Relaxed structures: In0.5Ga0.5As/In0.375Al0.625As on InP(001)

Each layer is strained to the substrate's lattice, and an alloy is one quasirandom cell.

A superlattice of the two layers (Al15As48Ga12In21), relaxed in r2SCAN:
96
Lattice="8.3226 0 0 0 8.3226 0 0 0 34.7901" pbc="T T T"
Ga 8.301 4.222 0.641
Ga 4.177 4.216 0.666
Ga 4.181 8.261 0.674
In 8.301 8.259 0.687
As 2.073 4.193 1.974
As 6.242 4.267 2.053
As 2.192 8.303 2.091
As 6.127 8.21 2.172
In 2.122 2.126 3.582
In 6.205 2.116 3.585
In 2.113 6.206 3.627
Ga 6.198 6.197 3.586
As 8.201 6.24 4.999
As 0.003 2.075 5.101
As 4.275 6.135 5.121
As 4.164 2.192 5.221
Ga 4.203 4.198 6.633
In 8.283 4.194 6.621
In 4.199 8.293 6.63
In 8.274 8.284 6.626
As 2.184 4.268 8.035
As 2.075 8.214 8.147
As 6.138 4.164 8.152
As 6.238 0.008 8.266
In 2.112 2.114 9.548
Ga 2.117 6.205 9.542
Ga 6.201 2.12 9.57
Ga 6.209 6.214 9.557
As 0.001 6.137 10.86
As 8.215 2.193 10.959
As 4.164 6.245 10.969
As 4.262 2.074 11.069
Ga 4.19 4.189 12.365
Ga 8.281 4.197 12.367
Ga 4.202 8.29 12.4
In 8.288 8.296 12.363
As 2.085 4.153 13.66
As 2.174 0.017 13.77
As 6.223 4.26 13.786
As 6.156 8.223 13.895
In 2.121 2.122 15.316
In 6.207 2.114 15.323
In 2.112 6.21 15.266
Ga 6.202 6.206 15.299
As 8.231 6.146 16.689
As 4.246 6.227 16.802
As 0.004 2.176 16.855
As 4.162 2.086 16.969
Al 4.178 4.211 18.228
Al 8.306 4.218 18.202
Al 4.18 8.266 18.223
In 8.308 8.266 18.238
As 2.077 4.293 19.548
As 6.247 4.271 19.587
As 2.198 8.202 19.666
As 6.127 8.217 19.705
In 2.119 2.12 21.052
In 6.207 2.118 21.092
Al 2.113 6.208 21.1
Al 6.212 6.206 21.111
As 0.004 6.236 22.414
As 4.16 6.122 22.528
As 0.012 2.076 22.572
As 4.151 2.184 22.687
In 0.005 4.196 24.074
Al 4.16 4.189 24.073
In 0.005 8.278 24.07
In 4.16 8.28 24.069
As 6.134 4.173 25.546
As 2.192 4.174 25.55
As 2.082 8.316 25.661
As 6.244 8.316 25.656
Al 2.113 2.113 26.947
Al 6.212 2.113 26.947
Al 2.114 6.214 26.939
Al 6.212 6.214 26.939
As 0.003 6.125 28.215
As 0.002 2.193 28.262
As 4.161 6.247 28.329
As 4.162 2.077 28.373
Al 0.005 4.188 29.712
Al 4.16 4.188 29.702
In 0.005 8.296 29.697
Al 4.159 8.295 29.731
As 6.232 4.258 31.049
As 2.095 4.249 31.067
As 2.175 8.236 31.18
As 6.15 8.229 31.163
In 2.118 2.116 32.617
In 6.211 2.117 32.574
Al 2.11 6.207 32.57
Al 6.215 6.207 32.561
As 8.32 6.153 33.885
As 4.166 6.224 33.987
As 8.304 2.17 34.109
As 4.188 2.084 34.211
